Relaxed structures from a DFT study of an N vacancy near the interface of Si4O5N2 on Si(001)

They can include metastable forms and reference structures, such as a clean host or a free molecule. Learned potentials proposed many of the starting structures, and made any amorphous part.

A periodic cell (H12N43O108Si308, charge -1), relaxed in HSE06:
471
Lattice="11.5491 11.5491 0 -11.5491 11.5491 0 -0.5436 -0.5228 28.8671" pbc="T T T"
O -0.566 7.207 0.091
O -0.634 18.824 0.178
O 0.391 11.359 0.344
O 3.297 11.336 0.358
O -11.143 11.354 0.354
O -8.229 11.359 0.399
Si 2.515 3.705 0.536
Si -2.194 3.798 0.538
Si 10.319 11.419 0.546
Si -2.369 15.345 0.533
Si -1.248 11.421 0.56
O 5.149 17.581 0.636
Si -6.974 7.541 0.705
Si 4.932 11.23 0.659
Si -6.59 11.3 0.68
Si 2.171 15.128 0.703
Si 4.711 7.334 0.794
Si 5.156 14.843 0.843
Si -6.658 14.875 0.942
Si -1.989 7.411 0.957
Si -2.071 18.988 1.028
Si 2.369 7.526 1.068
Si 2.278 19.153 1.075
Si 1.844 11.348 1.157
Si -9.695 11.431 1.188
O 5.731 8.085 1.836
Si -1.985 13.34 1.847
Si 9.599 13.333 1.846
O -5.983 8.09 1.87
Si -6.11 16.905 1.93
Si 1.853 5.476 2.048
Si -1.955 9.538 1.963
Si 9.569 9.572 1.991
Si 5.491 13.008 2.139
Si 5.47 16.782 2.069
Si 1.808 17.086 2.076
Si 1.863 1.957 2.192
Si -2.13 5.489 2.196
Si -6.001 13.08 2.174
Si -2.178 17.029 2.204
Si -5.999 9.679 2.326
Si 5.562 9.656 2.302
Si 1.852 13.376 2.267
Si 1.846 9.393 2.373
Si 1.833 21.013 2.408
Si -3.932 13.257 3.31
Si 7.6 13.269 3.264
Si -0.139 1.841 3.42
Si -0.111 5.521 3.415
Si -4.121 5.59 3.404
Si -3.9 9.629 3.395
Si 7.635 9.658 3.417
Si -0.184 13.408 3.432
Si -4.186 17.139 3.375
Si -0.159 17.09 3.433
Si 3.692 5.56 3.509
Si -0.176 9.429 3.52
Si 3.661 17.11 3.546
Si -0.193 20.999 3.541
Si -7.851 13.267 3.62
Si 3.708 9.535 3.741
Si 3.716 13.262 3.651
Si -7.847 9.566 3.771
Si -4.029 7.591 4.705
Si 7.506 7.589 4.692
Si -4.044 15.208 4.736
Si 7.518 15.193 4.737
Si -0.173 7.464 4.805
Si -0.169 11.431 4.783
Si 11.374 11.446 4.799
Si -3.934 11.459 4.835
Si 7.602 11.491 4.833
Si -0.192 19.033 4.818
Si -0.157 3.682 4.865
Si 3.717 7.493 4.887
Si -7.821 15.225 4.909
Si -0.164 15.248 4.878
Si 3.714 15.225 4.935
Si 3.71 19.063 4.9
Si 3.666 11.423 5.052
Si -7.891 11.46 5.061
Si -2.12 7.517 6.134
Si -2.141 19.071 6.136
Si -2.117 3.692 6.168
Si 1.769 3.683 6.228
Si -5.888 7.549 6.191
Si 1.748 7.517 6.188
Si 5.659 7.55 6.189
Si -5.873 11.417 6.223
Si -2.047 11.425 6.204
Si 1.686 11.422 6.249
Si 5.676 11.42 6.228
Si 9.493 11.441 6.206
Si -5.891 15.217 6.221
Si 1.757 15.227 6.247
Si 5.664 15.219 6.221
Si -2.132 15.252 6.168
Si 1.738 19.073 6.194
Si -9.867 11.431 6.259
Si -2.117 5.62 7.544
Si -2.086 9.462 7.513
Si 1.72 9.463 7.531
Si 9.448 9.471 7.511
Si -2.121 17.176 7.548
Si 1.716 21.02 7.536
Si 1.737 1.782 7.609
Si -5.888 5.622 7.559
Si 1.757 5.618 7.581
Si -5.917 9.477 7.555
Si 5.635 9.475 7.556
Si -5.906 13.31 7.593
Si -2.086 13.336 7.568
Si 1.735 13.318 7.611
Si 5.638 13.312 7.596
Si 9.465 13.339 7.579
Si -5.889 17.171 7.557
Si 1.755 17.172 7.587
Si -0.183 5.628 8.927
Si 3.709 5.63 8.917
Si -7.891 9.491 8.867
Si -3.996 9.484 8.909
Si -0.176 9.477 8.904
Si 3.66 9.49 8.865
Si 7.549 9.485 8.916
Si -7.858 13.299 8.915
Si -4.001 13.303 8.943
Si 3.689 13.298 8.918
Si 7.547 13.304 8.947
Si -0.187 17.18 8.93
Si 3.709 17.18 8.919
Si -0.186 21.032 8.9
Si -0.171 1.781 8.958
Si -4.003 5.628 8.951
Si -0.177 13.324 8.954
Si -4.007 17.178 8.953
Si -0.169 -0.161 10.307
Si -4.019 3.679 10.274
Si -0.165 3.695 10.294
Si -7.883 7.597 10.254
Si -4.009 7.581 10.281
Si -0.164 7.583 10.273
Si 3.668 7.595 10.253
Si 7.539 7.58 10.285
Si -7.884 11.379 10.278
Si -4.015 11.386 10.318
Si -0.168 11.385 10.307
Si 3.667 11.376 10.279
Si 7.533 11.386 10.323
Si -7.855 15.222 10.257
Si -4.017 15.227 10.273
Si -0.167 15.241 10.29
Si 3.691 15.222 10.258
Si -0.168 19.138 10.272
Si -2.104 3.644 11.612
Si 1.78 3.66 11.632
Si -2.079 7.61 11.626
Si -5.961 7.663 11.604
Si 5.588 7.661 11.608
Si -5.942 15.232 11.622
Si -2.103 15.193 11.612
Si 1.777 15.206 11.629
Si 5.605 15.23 11.622
Si -2.079 19.158 11.629
Si 1.755 7.561 11.653
Si -9.782 11.38 11.681
Si -5.978 11.39 11.654
Si -2.085 11.395 11.679
Si 1.769 11.378 11.681
Si 5.571 11.385 11.658
Si 9.465 11.395 11.682
Si 1.751 19.112 11.651
Si -2.061 5.615 12.831
Si -6.008 5.693 12.832
Si 5.544 5.693 12.837
Si -2.06 17.163 12.835
Si 1.763 5.589 12.958
Si -5.981 13.309 13.011
Si 5.566 13.305 13.01
Si 1.758 17.137 12.951
Si -2.101 1.763 13.052
Si 1.749 1.758 13.053
Si -9.748 9.467 13.076
Si -5.932 9.529 13.104
Si -2.097 9.499 13.073
Si 1.805 9.464 13.077
Si 5.62 9.524 13.111
Si 9.452 9.497 13.077
Si -2.1 13.312 13.051
Si 1.75 13.304 13.053
Si -4.03 5.775 14.019
Si -4.028 17.325 14.027
Si -0.209 5.444 14.24
Si -0.208 16.989 14.242
Si 3.703 5.673 14.299
Si 3.696 17.22 14.289
Si -0.182 1.717 14.436
Si -0.15 9.426 14.396
Si -4.065 13.28 14.373
Si -0.18 13.261 14.435
Si 7.481 13.271 14.372
Si -7.874 13.367 14.427
Si 3.676 13.362 14.428
Si -0.151 20.974 14.402
Si -7.837 9.466 14.516
Si 3.715 9.461 14.522
Si -3.995 9.638 14.506
Si 7.559 9.627 14.516
Si -4.228 3.86 15.262
Si -4.22 15.415 15.276
Si -0.126 7.366 15.521
Si -0.125 18.911 15.524
Si -4.024 7.551 15.557
Si -4.015 19.091 15.577
Si 3.605 3.813 15.739
Si 3.605 15.361 15.731
Si -0.27 3.624 15.827
Si -7.817 7.471 15.843
Si -11.741 11.326 15.809
Si -0.188 11.32 15.808
Si -7.82 11.457 15.808
Si 3.73 11.453 15.811
Si -0.266 15.166 15.828
Si 3.745 7.47 15.859
Si -3.936 11.549 16.056
Si 7.614 11.54 16.06
Si -2.498 3.865 16.729
Si -2.487 15.409 16.744
Si -2.078 7.09 16.752
Si -5.93 15.998 16.784
Si 5.617 16 16.774
Si -2.064 18.62 16.769
Si -5.777 6.805 16.91
Si 5.789 6.798 16.941
Si 1.693 6.881 16.907
Si 1.693 18.421 16.91
Si 1.744 11.747 17.017
Si -9.807 11.753 17.012
H 1.725 13.247 17.005
H -9.823 13.253 17.003
Si 1.697 4.377 17.058
Si 1.702 15.919 17.057
Si -5.985 11.531 17.311
Si 5.566 11.517 17.315
N -2.297 5.439 17.383
N -2.261 16.971 17.419
Si -1.878 11.521 17.475
Si 9.671 11.519 17.482
O -3.264 2.766 17.76
O -3.262 14.304 17.762
O 1.393 7.861 18.2
O -6.202 10.138 18.208
O 5.345 10.124 18.213
O 1.394 19.382 18.215
O -5.512 15.509 18.331
O 6.028 15.506 18.321
N -1.825 7.641 18.396
O -2.097 10.239 18.444
O 9.472 10.227 18.442
N -5.922 12.913 18.429
N 5.633 12.903 18.427
N -1.792 19.181 18.403
O 1.973 3.719 18.545
O -5.295 7.019 18.466
O 6.299 6.976 18.497
O -1.316 12.663 18.547
O 1.984 15.263 18.546
O -1.335 1.109 18.564
Si -4.66 14.154 18.598
Si 6.887 14.156 18.594
Si -1.909 6.014 18.923
Si -1.856 17.561 18.952
Si -9.718 11.514 19.348
O -0.474 5.444 19.416
Si -2.187 8.946 19.409
Si 1.837 11.509 19.354
Si -2.165 20.486 19.41
Si -7.135 9.967 19.548
O -0.426 17.006 19.47
O -8.134 8.686 19.556
O 3.407 8.678 19.578
Si 4.419 9.95 19.56
N -8.005 11.47 19.61
N 3.55 11.454 19.617
Si 1.798 8.384 19.666
Si 1.812 19.929 19.669
Si -7.032 12.896 19.796
Si 4.53 12.877 19.795
N 1.027 1.498 19.944
Si -4.46 7.093 19.854
N 1.038 13.047 19.946
Si -4.409 18.623 19.883
Si 1.892 3.056 20.028
N -3.773 8.684 20.012
N 7.799 8.677 20.01
N -10.366 9.995 20.021
N 1.176 9.999 20.032
Si -0.686 12.87 20.048
Si 1.918 14.597 20.028
Si -0.694 1.312 20.062
N -3.144 5.926 20.081
O -4.153 13.87 20.098
O 7.391 13.873 20.096
N -3.063 17.489 20.137
O 1.314 7.111 20.637
N -8.098 14.088 20.584
N 3.473 14.074 20.581
O -1.187 9.039 20.734
O 1.358 18.664 20.667
O -1.168 20.568 20.738
Si 0.379 5.728 20.771
O -6.155 9.735 20.809
O 5.414 9.716 20.811
O -4.008 11.262 20.836
O 7.553 11.26 20.808
Si 0.444 17.268 20.818
O -1.406 2.473 20.946
O 1.259 4.319 20.946
H -5.474 6.878 20.89
H 6.139 6.851 20.929
O -0.933 11.543 20.924
O 10.625 11.528 20.934
O -1.405 14.036 20.923
O 1.322 15.859 20.964
Si -4.555 9.758 21.076
Si 7.018 9.755 21.069
Si -0.102 10.187 21.173
Si 7.039 12.745 21.228
Si -4.518 12.754 21.237
Si -0.086 21.722 21.171
N -6.199 12.741 21.338
N 5.36 12.714 21.338
Si -2.619 5.662 21.688
Si -2.53 17.217 21.745
N -0.9 5.963 21.934
N -0.793 17.448 22.038
H -8.655 12.067 22.09
H 2.896 12.062 22.09
Si -7.688 13.167 22.084
Si 3.876 13.151 22.081
O -2.943 4.163 22.194
O -2.899 15.721 22.232
Si -2.316 2.682 22.296
Si -2.301 14.226 22.286
O -3.554 6.695 22.519
O -3.579 13.234 22.458
O 7.97 13.217 22.458
O -4.279 9.272 22.606
O 7.333 9.287 22.598
O -3.456 18.26 22.569
O -10.968 10.3 22.651
O 0.555 10.34 22.659
Si -4.382 7.821 23.322
Si 7.235 7.843 23.33
O -5.968 7.446 23.393
O 5.645 7.487 23.378
H 1.116 4.904 23.538
O -1.442 2.484 23.632
Si -0.707 6.314 23.606
O -1.404 13.984 23.599
O -7.604 13.577 23.659
O 3.965 13.561 23.657
Si -0.586 17.734 23.73
H 1.24 16.281 23.755
O -0.882 7.89 23.977
N 0.744 5.637 24.125
Si -10.557 10.86 24.147
O -0.756 19.313 24.092
Si 1.004 10.86 24.158
H -4.526 4.407 24.322
H -4.46 15.965 24.343
N 0.845 17.011 24.33
O -1.966 5.623 24.372
O -8.348 8.078 24.395
O 3.246 8.128 24.357
O -9.08 11.508 24.384
O 2.493 11.486 24.375
O -0.029 0.494 24.517
O -1.902 17.111 24.46
O 0.016 12.054 24.598
Si -6.863 7.517 24.741
Si 4.721 7.545 24.706
N -3.768 7.763 24.919
Si -7.989 12.587 24.935
Si 3.577 12.569 24.932
N -3.716 19.324 24.935
Si -1.073 1.633 24.958
Si -1.065 13.188 24.963
N 0.884 9.459 25.136
N -4.463 4.959 25.164
N -4.411 16.535 25.173
N 0.868 21.032 25.151
Si -3.199 6.106 25.298
Si -0.661 8.757 25.338
Si -3.153 17.67 25.324
O -6.948 6.035 25.428
O 4.657 6.067 25.382
O -6.685 11.776 25.442
Si -0.655 20.308 25.376
O 9.769 9.904 25.491
O 4.873 11.761 25.461
O 2.479 4.426 25.608
Si -9.381 8.483 25.597
Si 2.197 8.461 25.573
O -1.771 9.902 25.559
O -2.34 12.46 25.645
O 9.197 12.457 25.639
Si 1.303 5.53 25.74
N -6.196 8.632 25.867
N 5.373 8.602 25.886
O -0.434 2.639 26.029
O -0.487 14.273 26.002
Si 1.311 17.072 25.993
Si -4.514 8.848 26.061
Si 7.05 8.829 26.075
N 7.255 10.545 26.078
N -4.305 10.578 26.088
O 3.04 13.503 26.137
Si -5.81 5.143 26.2
O 1.819 7.002 26.155
O -8.498 13.527 26.157
Si -5.777 16.72 26.171
Si -2.671 11.025 26.32
Si 8.884 11.012 26.298
O 1.77 18.6 26.25
O 2.448 16.001 26.41
Si 3.33 3.524 26.648
O -0.62 7.785 26.616
O -8.624 9.347 26.717
Si 5.876 11.405 26.706
Si -5.681 11.473 26.701
N -6.49 15.268 26.697
O -0.662 19.451 26.739
O 2.948 9.238 26.764
N 5.094 15.222 26.823
N 0.078 5.136 26.916
N -2.652 6.124 26.901
Si 3.397 14.837 27.026
N -0.047 16.768 27.021
N -2.686 17.727 26.951
Si -7.122 9.095 27.229
Si 4.451 8.961 27.282
Si -0.274 3.497 27.392
O -5.212 6.01 27.446
Si -1.032 6.394 27.357
O 6.383 12.797 27.362
O -5.252 12.878 27.373
Si -0.489 15.133 27.37
Si -1.099 18.055 27.444
O -4.066 8.36 27.547
O -5.243 17.515 27.502
O 7.436 8.359 27.584
Si -3.864 6.777 27.932
N 5.078 10.444 27.935
N -6.477 10.525 27.928
O -2.355 11.048 27.909
O 9.223 11.008 27.884
Si -5.744 14.32 27.988
Si 6.061 14.282 27.962
Si -3.917 18.332 27.982
O 2.776 3.993 28.087
O -1.885 15.054 28.157
O 0.759 2.706 28.342
O -1.615 3.56 28.279
O 4.407 7.708 28.299
O -7.178 7.871 28.259
O 0.571 14.425 28.351
O -4.091 3.355 28.48
H 1.371 7.21 28.547
H 1.219 18.828 28.578
N 3.147 14.539 28.734
O -4.368 14.914 28.656
